Relaxed surfaces of Y3CrO6 (R-3)

Miller indices refer to the conventional cell with roughly a = 9.3 Å, c = 10.7 Å. A slab's termination, or an adsorbate's site, needn't be the most stable one. Unless it was free, the lattice is the bulk crystal's, which may come from another functional.

A (21-34) slab (12 Cr, 72 O and 36 Y atoms), relaxed in r2SCAN:
120
Lattice="6.4569 0 0 0.6029 20.6937 0 0 0 26.1948" pbc="T T F"
O 4.51 16.496 7.77
O 5.921 18.773 7.826
O 1.109 5.786 7.923
Y 4.718 9.079 7.988
O 5.964 2.322 8.076
O 2.66 8.524 8.063
O 6.206 10.746 8.055
O 2.687 13.132 8.09
Y 3.739 18.646 8.085
O 3.271 0.101 8.196
Y 0.607 12.695 8.178
Cr 6.328 16.953 8.22
Y 5.519 0.245 8.436
O 3.321 4.571 8.439
Cr 2.882 6.443 8.354
O 4.785 7.031 8.398
O 0.46 14.951 8.414
Y 2.77 15.35 8.354
Y 1.229 3.656 8.468
O 1.842 17.389 8.465
Y 4.467 3.177 9.559
Y 6.453 6.523 9.63
O 4.142 10.307 9.765
O 1.322 20.416 9.842
O 2.319 2.34 9.921
O 5.66 12.738 9.881
Y 3.464 12.455 10.034
Cr 2.658 0.386 10.074
O 6.355 4.348 10.127
O 2.227 6.859 10.116
Y 2.238 9.127 10.108
Cr 6.026 10.781 10.065
O 6.103 17.033 10.114
O 6.444 8.851 10.205
O 3.628 19.002 10.244
O 4.594 0.937 10.346
O 1.478 11.385 10.287
O 3.544 14.774 10.265
Y 5.84 14.87 10.499
Y 1.483 18.288 10.561
O 4.002 4.109 11.623
O 5.407 6.499 11.718
Y 6.203 0.528 11.795
Y 4.694 17.801 11.758
O 1.019 14.365 11.894
O 2.03 0.639 12.04
Y 3.183 6.209 11.962
O 2.555 16.964 12.02
Y 2.137 2.927 12.127
Cr 5.885 4.567 12.056
O 3.195 8.572 12.101
O 5.794 10.882 12.059
Cr 2.944 14.989 12.194
O 6.567 19.001 12.183
Y 5.472 8.651 12.304
O 3.303 12.93 12.264
O 6.356 2.673 12.439
O 4.89 15.595 12.447
O 1.341 5.031 12.505
Y 1.146 12.165 12.505
O 0.662 8.192 13.748
Y 4.407 11.622 13.69
O 4.212 18.756 13.69
O 5.05 0.421 13.755
O 2.249 10.857 13.93
Y 6.537 15.136 13.891
O 5.443 4.786 14.012
Cr 2.608 8.798 14.001
Y 2.813 0.166 14.068
O 6.215 12.905 14.136
O 2.357 15.215 14.094
Cr 6.124 19.22 14.138
O 2.919 2.454 14.155
O 2.997 6.823 14.175
Y 2.37 17.578 14.233
O 4.534 9.422 14.301
Y 5.203 2.566 14.4
Y 0.858 5.986 14.437
O 6.602 17.288 14.477
O 1.551 19.678 14.572
Y 4.07 5.499 15.634
Y 6.169 8.917 15.696
O 0.356 2.156 15.848
O 2.009 9.013 15.93
O 4.075 12.402 15.908
O 1.925 4.785 15.951
O 5.566 14.936 15.99
Cr 2.291 2.708 16.121
O 5.906 6.754 16.081
Cr 5.984 13.006 16.13
Y 3.315 14.66 16.087
O 3.326 16.928 16.079
O 5.654 19.439 16.068
Y 2.088 11.332 16.161
O 2.63 0.754 16.274
O 6.35 11.049 16.314
O 4.231 3.371 16.352
O 1.41 13.48 16.43
Y 5.557 17.264 16.564
Y 1.085 20.61 16.636
O 3.711 6.399 17.729
Y 4.324 20.131 17.727
Y 5.887 2.848 17.759
Y 2.783 8.437 17.84
O 5.092 8.836 17.781
O 0.767 16.756 17.797
Cr 2.671 17.344 17.841
O 2.231 19.216 17.756
O 1.678 2.992 17.999
Cr 5.681 6.834 17.975
Y 4.945 11.092 18.017
O 5.442 0.771 18.119
Y 1.814 5.141 18.109
O 2.865 10.655 18.104
O 5.803 13.041 18.14
O 2.892 15.263 18.132
Y 0.834 14.708 18.207
O 4.443 18.001 18.272
O 6.089 5.014 18.369
O 1.043 7.291 18.425

A (21-31) slab (8 Cr, 48 O and 24 Y atoms), relaxed in r2SCAN with the first 32 atoms held:
80
Lattice="6.4569 0 0 -0.9044 14.1369 0 0 0 26.9276" pbc="T T F"
Y 3.154 5.041 11.395
Y 0.865 7.581 11.383
Cr 2.927 1.111 11.555
Y 4.085 8.778 11.728
Y 1.795 11.318 11.715
Y 4.923 13.584 11.874
O -0.433 11.59 11.959
O 2.627 13.35 12.03
O 0.995 0.92 12.207
O 1.303 5.681 12.521
O 1.947 9.153 12.513
O 5.46 7.24 12.65
Cr 5.854 5.309 13.025
O -0.209 3.378 13.399
O 3.304 1.465 13.537
O 3.948 4.937 13.528
O 4.256 9.698 13.843
O 1.719 11.405 14.02
O 4.78 13.164 14.091
Y -0.577 11.171 14.175
Y 1.166 1.84 14.322
Y 2.552 13.436 14.334
Cr 2.324 9.507 14.494
Y 4.386 3.037 14.667
Y 2.097 5.577 14.655
Y 5.225 7.843 14.814
O -0.132 5.849 14.898
O 2.929 7.609 14.969
O 0.392 9.315 15.146
O 2.249 3.412 15.452
O 0.7 14.077 15.461
O 5.761 1.498 15.59
O 3.94 2.055 7.685
O 2.581 12.751 7.769
O 4.61 7.154 8.137
O 2.068 8.724 8.09
O 5.196 10.517 8.188
Y -0.201 8.571 8.326
Y 3.018 10.685 8.429
Y 0.615 13.127 8.537
Y 4.454 0.382 8.778
Y 2.42 2.989 8.799
Cr 2.769 6.984 8.762
Y 5.558 5.195 8.948
O 0.273 3.337 8.991
O 3.271 5.015 9.071
O 0.763 6.672 9.23
O 2.391 0.636 9.61
O 1.021 11.339 9.586
O 5.165 13.014 9.633
Cr 5.562 11.036 10.074
O -0.496 9.112 10.432
O 3.656 10.663 10.537
O 3.002 7.206 10.642
O 4.832 1.307 10.849
O 2.364 2.994 11.039
O 5.383 4.799 11.093
Y 0.027 2.78 11.197
Cr 5.234 13.705 15.981
O 5.632 11.79 16.293
O 2.737 9.885 16.403
O 3.345 13.371 16.434
O 4.526 3.903 16.776
O 2.026 5.639 16.946
O 5.005 7.4 16.984
Y 2.813 7.702 17.223
Cr 2.549 3.617 17.309
Y -0.266 5.322 17.294
Y 0.602 10.38 17.335
Y 3.811 11.377 17.572
Y 1.417 14.022 17.595
Y 5.501 1.999 17.729
O 0.132 0.097 17.818
O 3.234 1.878 17.928
O 0.713 3.386 17.874
O 1.084 8.449 18.289
O 1.798 11.963 18.262
O 5.143 9.838 18.392
Cr 5.785 7.944 18.651
O 5.699 6.267 19.19

A (11-23) slab (8 Cr, 48 O and 24 Y atoms), relaxed in r2SCAN with the first 31 atoms held:
80
Lattice="6.4569 0 0 0.3015 14.7021 0 0 0 26.3649" pbc="T T F"
O 5.761 3.538 11.154
Y 1.166 4.815 11.458
O 5.684 13.868 11.466
O 3.23 1.231 11.591
O 4.25 11.497 11.704
Y 3.456 13.632 11.745
Y 5.526 1.393 11.82
Cr 6.155 12.011 12.061
Y 6.483 7.927 12.302
Y 2.398 10.39 12.377
O 1.604 12.525 12.419
O 2.322 8.089 12.531
Y 4.386 4.505 12.664
O 6.627 10.155 12.657
O 6.248 5.782 12.969
O 2.249 3.731 13.063
O 0.694 1.104 13.302
Cr 2.626 1.761 13.474
O 4.557 2.418 13.647
O 3.304 14.493 13.886
O 5.761 12.442 13.98
O 5.383 8.07 14.292
Y 1.166 13.719 14.284
O 3.23 10.136 14.418
O 3.948 5.699 14.53
Y 3.154 7.835 14.571
Y 5.526 10.298 14.647
Cr 5.854 6.213 14.888
Y 6.182 2.129 15.129
Y 2.097 4.592 15.204
O 1.303 6.728 15.245
O 1.219 12.704 7.838
O 6.148 9.256 8.439
O 3.474 11.422 8.416
Cr 3.023 13.196 8.415
O 4.367 14.445 8.623
O 5.62 5.02 8.709
Y 1.341 10.653 8.673
O 3.533 7.045 8.838
O 4.206 2.78 8.976
Y 3.425 4.85 8.972
Y 5.76 7.204 9.031
Cr 6.043 3.216 9.302
Y 6.442 13.831 9.282
Y 2.533 1.491 9.547
O 1.573 3.652 9.536
O 0.152 1.343 9.75
Y 4.661 10.253 9.799
O 2.229 13.982 9.928
O 6.468 11.613 10.143
O 2.51 9.518 10.266
O 0.97 6.871 10.515
Cr 2.907 7.57 10.63
O 4.839 8.168 10.868
O 3.297 5.548 11.095
O 1.994 2.25 15.332
O 6.292 4.344 15.538
Y 4.403 13.383 15.46
O 5.92 0.014 15.773
O 2.262 12.711 15.922
O 0.719 10.054 16.124
Cr 2.642 10.695 16.286
O 4.584 11.356 16.478
O 3.022 8.78 16.634
O 5.432 6.597 16.997
O 3.047 4.089 17.139
Y 2.852 1.859 17.245
O 5.185 2.232 17.266
Y 5.081 4.445 17.326
Y 0.934 7.925 17.284
O 4.087 14.534 17.452
Cr 5.762 0.287 17.65
Y 6.307 11.049 17.901
O 1.134 0.803 18.013
Y 2.223 13.336 18.024
O 2.087 11.18 18.148
Y 4.092 7.93 18.219
O 6.494 13.248 18.288
O 5.907 9.061 18.599
O 2.249 7.069 18.676

A (0001) slab (6 Cr, 36 O and 18 Y atoms), relaxed in r2SCAN with the first 20 atoms held:
60
Lattice="9.3422 0 0 4.6711 8.0905 0 0 0 25.2068" pbc="T T F"
Cr 9.342 5.394 11.2
O 7.589 0.229 11.941
O 1.075 1.404 11.941
O 5.349 6.458 11.941
O 8.351 4.131 12.402
O 10.932 5.167 12.402
O 8.744 6.884 12.402
Y 3.222 0.877 12.604
Y 6.972 2.351 12.604
Y 3.82 4.862 12.604
Cr 0 0 12.974
Y 10.193 3.228 13.345
Y 7.041 5.739 13.345
Y 10.792 7.213 13.345
O 5.269 1.207 13.547
O 3.082 2.924 13.547
O 5.662 3.96 13.547
O 8.664 1.633 14.007
O 12.939 6.687 14.007
O 6.424 7.862 14.007
Cr 0 0 7.874
O 5.364 1.038 8.515
O 2.888 2.926 8.515
O 5.761 4.126 8.515
O 8.712 1.54 8.653
O 12.995 6.775 8.653
O 6.319 7.866 8.653
Y 7.735 3.554 9.104
Y 11.739 4.922 9.104
Y 8.553 7.705 9.104
Cr 4.671 2.697 9.384
Y 7.018 0.315 9.812
Y 1.435 1.855 9.812
Y 5.56 5.92 9.812
O 9.903 3.907 9.908
O 7.775 5.652 9.908
O 10.349 6.622 9.908
O 3.55 1.256 10.456
O 6.48 2.447 10.456
O 3.983 4.388 10.456
Cr 4.671 2.697 14.803
O 10.005 3.815 15.393
O 7.643 5.609 15.393
O 10.378 6.757 15.393
O 3.677 1.472 15.973
O 6.229 2.448 15.973
O 4.107 4.17 15.973
Y 8.499 2.047 16.26
Y 12.662 6.337 16.26
Y 6.866 7.797 16.26
Cr 9.342 5.394 16.583
Y 5.467 0.365 16.738
Y 2.254 3.174 16.738
Y 6.292 4.552 16.738
O 7.567 0.229 17.01
O 1.086 1.423 17.01
O 5.36 6.438 17.01
O 8.338 4.041 17.408
O 11.016 5.2 17.408
O 8.673 6.94 17.408

A (0001) slab (6 Cr, 36 O and 18 Y atoms, net moment 2 μB), relaxed in r2SCAN with the first 20 atoms held:
60
Lattice="9.3422 0 0 4.6711 8.0905 0 0 0 25.2068" pbc="T T F"
Cr 9.342 5.394 11.2
O 7.589 0.229 11.941
O 1.075 1.404 11.941
O 5.349 6.458 11.941
O 8.351 4.131 12.402
O 10.932 5.167 12.402
O 8.744 6.884 12.402
Y 3.222 0.877 12.604
Y 6.972 2.351 12.604
Y 3.82 4.862 12.604
Cr 0 0 12.974
Y 10.193 3.228 13.345
Y 7.041 5.739 13.345
Y 10.792 7.213 13.345
O 5.269 1.207 13.547
O 3.082 2.924 13.547
O 5.662 3.96 13.547
O 8.664 1.633 14.007
O 12.939 6.687 14.007
O 6.424 7.862 14.007
Cr 0 0 7.747
O 5.357 1.031 8.504
O 2.885 2.936 8.504
O 5.771 4.124 8.504
O 8.703 1.554 8.693
O 12.987 6.76 8.693
O 6.337 7.867 8.693
Y 7.736 3.549 9.144
Y 11.743 4.925 9.144
Y 8.548 7.707 9.144
Cr 4.671 2.697 9.38
Y 7.028 0.314 9.792
Y 1.429 1.847 9.792
Y 5.556 5.93 9.792
O 9.901 3.908 9.928
O 7.776 5.652 9.928
O 10.349 6.621 9.928
O 3.557 1.277 10.468
O 6.458 2.442 10.468
O 3.999 4.372 10.468
Cr 4.671 2.697 14.797
O 10 3.82 15.4
O 7.65 5.611 15.4
O 10.377 6.75 15.4
O 3.677 1.47 15.975
O 6.23 2.449 15.975
O 4.106 4.171 15.975
Y 8.498 2.046 16.25
Y 12.663 6.336 16.25
Y 6.865 7.798 16.25
Cr 9.342 5.394 16.601
Y 5.47 0.368 16.73
Y 2.255 3.17 16.73
Y 6.289 4.553 16.73
O 7.568 0.228 17.004
O 1.085 1.422 17.004
O 5.361 6.44 17.004
O 8.341 4.051 17.412
O 11.005 5.198 17.412
O 8.68 6.932 17.412

A (21-31) slab (16 Cr, 96 O and 48 Y atoms), relaxed in r2SCAN:
160
Lattice="12.9138 0 0 -0.9044 14.1369 0 0 0 27.0566" pbc="T T F"
Cr 11.629 13.768 7.871
O -0.562 12.176 8.064
O 3.348 13.751 8.113
O 9.912 13.543 8.171
O 9.327 9.966 8.251
O 2.97 10.256 8.295
O 6.375 12.325 8.333
O 8.781 6.018 8.565
O 4.901 4.545 8.675
O 11.363 4.626 8.719
O 2.422 6.143 8.689
O 5.495 7.873 8.731
O 11.927 7.845 8.752
Y 0.165 6.007 8.884
Y 6.551 5.955 8.893
Y 7.264 10.454 8.923
O 0.447 0.814 8.976
Y 9.739 7.939 8.974
Y 3.331 8.186 8.992
Y 0.97 10.713 9.018
Y 4.214 12.051 9.002
Y 7.818 13.865 9.113
Y 2.75 0.342 9.234
Cr 9.491 4.34 9.337
Cr 3.086 4.401 9.337
Y 10.413 11.517 9.287
Y 5.828 2.631 9.503
Y 12.198 2.757 9.469
O 6.949 0.816 9.596
O 3.553 2.392 9.629
O 10.011 2.416 9.559
O 7.517 4.049 9.841
O 1.076 4.069 9.796
O 7.784 8.574 10.131
O 1.338 8.762 10.091
O 8.384 11.928 10.147
O 1.832 12.305 10.099
O 5.446 10.252 10.194
O 11.966 10.287 10.233
Cr 5.882 8.356 10.619
Cr 12.357 8.39 10.598
O 6.26 6.414 11.024
O -0.138 6.471 11.01
O 3.958 8.003 11.122
O 10.434 7.987 11.097
O 9.792 4.526 11.229
O 3.343 4.564 11.229
O 10.709 12.725 11.317
O 4.225 12.808 11.286
O 9.032 0.195 11.393
O 2.553 0.383 11.509
O 12.118 2.107 11.568
Y 0.275 0.072 11.655
Y 6.718 0.156 11.693
O 5.676 2.234 11.685
Y 9.822 2.238 11.804
Y 3.436 2.365 11.912
Y 1.192 4.942 11.943
Y 7.646 4.911 11.968
Cr 8.758 12.517 12.017
Cr 2.302 12.596 11.99
Y 2.09 8.649 12.232
Y 8.56 8.646 12.22
Y 10.894 6.149 12.305
Y 4.425 6.157 12.32
Y 5.171 10.928 12.277
Y 11.691 10.89 12.384
O -0.114 8.917 12.509
O 6.325 8.928 12.476
O 2.884 10.708 12.507
O 9.415 10.662 12.537
O 0.363 12.418 12.654
O 6.8 12.399 12.671
O 1.6 3.006 13.023
O 8.074 2.999 13.088
O 2.272 6.486 13.075
O 8.745 6.488 13.067
O 12.263 4.583 13.192
O 5.82 4.64 13.305
Cr 12.598 2.633 13.477
Cr 6.17 2.675 13.579
O 0.034 0.669 13.751
O 6.505 0.726 13.864
O 4.254 2.303 14.034
O 10.694 2.309 13.969
O 2.678 12.96 13.982
O 9.118 12.957 13.99
O 4.587 7.028 14.402
O 11.064 7.047 14.386
O 8.448 8.784 14.52
O 5.064 10.529 14.548
O 2.065 8.738 14.55
O 11.539 10.517 14.58
Y 6.172 8.556 14.673
Y 0.525 13.288 14.737
Y -0.221 8.517 14.779
Y 2.86 10.796 14.825
Y 9.303 10.8 14.837
Y 6.97 13.297 14.752
Cr 9.106 6.929 15.039
Y 4.662 0.367 15.114
Y 11.122 0.398 15.089
Y 2.418 2.944 15.145
Cr 2.647 6.85 15.066
Y 8.946 3.071 15.253
O 0.178 3.075 15.372
Y 5.578 5.237 15.402
Y 12.05 5.152 15.364
O 6.65 3.202 15.488
O 3.301 4.926 15.548
O 9.736 5.114 15.663
O 7.155 6.721 15.739
O 2.511 0.745 15.827
O 8.975 0.783 15.828
O 0.725 6.637 15.771
O 0.991 11.443 15.935
O 7.429 11.459 15.96
O 5.087 12.975 16.047
O 11.603 13.031 16.032
Cr 11.981 11.09 16.438
Cr 5.506 11.056 16.458
O 5.898 9.158 16.824
O 9.48 7.518 16.91
O -0.497 9.194 16.862
O 10.079 10.872 16.926
O 3.117 7.141 16.958
O 3.612 10.684 16.965
O 11.25 1.26 17.216
O 4.778 1.24 17.26
O 2.301 2.917 17.428
O 8.757 2.893 17.498
O 11.818 4.493 17.46
Y 6.57 2.552 17.588
Y 0.026 2.678 17.554
Cr 2.768 0.908 17.72
Cr 9.277 0.969 17.72
Y 3.104 4.967 17.822
Y 7.451 7.929 17.769
Y 10.045 5.581 17.944
Y 3.979 8.733 18.039
O 5.407 4.495 18.08
Y 0.736 7.395 18.054
Y 10.6 8.992 18.133
Y 1.618 11.26 18.065
Y 8.125 11.507 18.082
Y 4.785 13.439 18.172
Y 11.313 13.491 18.164
O 7.405 0.683 18.338
O -0.546 11.573 18.325
O 5.937 11.601 18.305
O 0.953 0.764 18.381
O 2.528 13.303 18.367
O 9.083 13.428 18.492
O 11.488 7.121 18.724
O 1.98 9.19 18.761
O 8.537 9.48 18.805
O 1.602 5.695 18.944
O 7.951 5.903 18.886
O 5.512 7.27 18.992
Cr 6.234 5.678 19.186

A (0001) slab (12 Cr, 72 O and 36 Y atoms), relaxed in r2SCAN:
120
Lattice="9.3422 0 0 0 16.1811 0 0 0 25.9487" pbc="T T F"
Cr 0.004 0.005 7.755
O 7.74 0.222 8.512
O 1.768 5.149 8.543
O 3.614 12.095 8.505
O 6.416 13.325 8.52
O 3.929 15.144 8.48
O 0.988 1.262 8.553
O 8.22 3.947 8.581
O 0.597 14.705 8.559
O 8.69 7.06 8.689
O 5.73 9.533 8.879
Y 5.439 0.365 9.035
O 5.351 6.413 8.963
O 2.83 8.318 9.047
Y 2.273 3.216 9.102
Y 1.651 12.618 9.091
Y 6.884 11.262 9.198
Y 6.269 4.558 9.358
Cr 4.66 13.48 9.414
Cr 9.337 5.401 9.503
Y 0.762 8.448 9.562
Y 3.293 6.328 9.713
Y 6.84 7.811 9.666
Y 3.812 10.132 9.674
Y 8.441 2.188 9.772
Y 7.872 14.327 9.77
Y 2.333 15.853 9.79
O 3.657 1.407 9.893
O 6.232 2.301 9.939
O 4.074 4.083 9.943
O 1.552 10.659 9.947
O 8.809 12.38 9.908
O 8.281 9.679 9.979
O 0.704 3.571 10.498
O 2.826 13.774 10.495
O 5.804 15.014 10.471
O 7.659 5.593 10.642
O 5.316 11.959 10.563
O 1.083 6.599 10.701
Cr 4.652 2.638 11.145
Cr 9.328 10.879 11.116
O 8.632 1.597 11.931
O 6.417 7.857 11.92
O 3.996 9.731 11.91
O 8.284 14.786 11.913
O 1.74 15.979 11.921
O 3.609 6.669 11.966
O 0.607 9.229 12.167
O 5.703 3.952 12.271
O 7.719 11.105 12.317
O 5.253 1.197 12.417
O 3.086 2.888 12.357
O 0.989 12.077 12.383
Y 0.856 3.204 12.635
Y 6.136 15.318 12.624
Y 7.069 5.8 12.707
Y 5.464 11.33 12.661
Y 2.365 13.826 12.655
Y 1.485 7.138 12.755
Cr 0 0 12.974
Cr 4.671 8.091 12.974
Y 7.857 9.043 13.193
Y 2.273 10.382 13.241
Y 3.206 0.863 13.325
Y 6.977 2.355 13.294
Y 3.878 4.851 13.288
Y 8.486 12.977 13.314
O 4.09 14.984 13.531
O 8.353 4.104 13.566
O 1.623 5.076 13.631
O 6.256 13.293 13.592
O 3.639 12.229 13.678
O 8.735 6.952 13.782
O 7.602 0.202 14.027
O 1.059 1.395 14.036
O 5.346 6.45 14.039
O 2.925 8.324 14.029
O 5.733 9.512 13.982
O 0.71 14.584 14.018
Cr 0.014 5.302 14.833
Cr 4.69 13.543 14.804
O 8.259 9.582 15.247
O 1.684 10.588 15.307
O 4.026 4.222 15.385
O 3.538 1.167 15.478
O 6.516 2.407 15.454
O 8.638 12.61 15.451
O 0.533 3.801 16.041
O 7.79 5.522 16.002
O 1.061 6.502 15.97
O 5.268 12.098 16.006
O 3.11 13.88 16.01
O 5.685 14.774 16.056
Y 7.009 0.328 16.159
Y 1.47 1.854 16.179
Y 6.049 9.853 16.236
Y 0.901 13.993 16.177
Y 5.53 6.049 16.275
Y 2.502 8.37 16.283
Y 8.58 7.733 16.387
Cr 0.005 10.78 16.445
Cr 4.682 2.701 16.535
Y 3.073 11.623 16.59
Y 2.458 4.919 16.751
Y 7.069 12.965 16.847
Y 7.691 3.563 16.858
O 6.512 7.863 16.901
Y 3.903 15.816 16.913
O 3.991 9.768 16.986
O 3.613 6.648 17.07
O 0.652 9.121 17.26
O 8.745 1.476 17.39
O 2.926 2.856 17.429
O 5.728 4.086 17.444
O 7.575 11.032 17.406
O 1.123 12.234 17.368
O 8.354 14.919 17.396
O 1.603 15.959 17.437
O 5.413 1.037 17.469
Cr 9.338 16.176 18.194
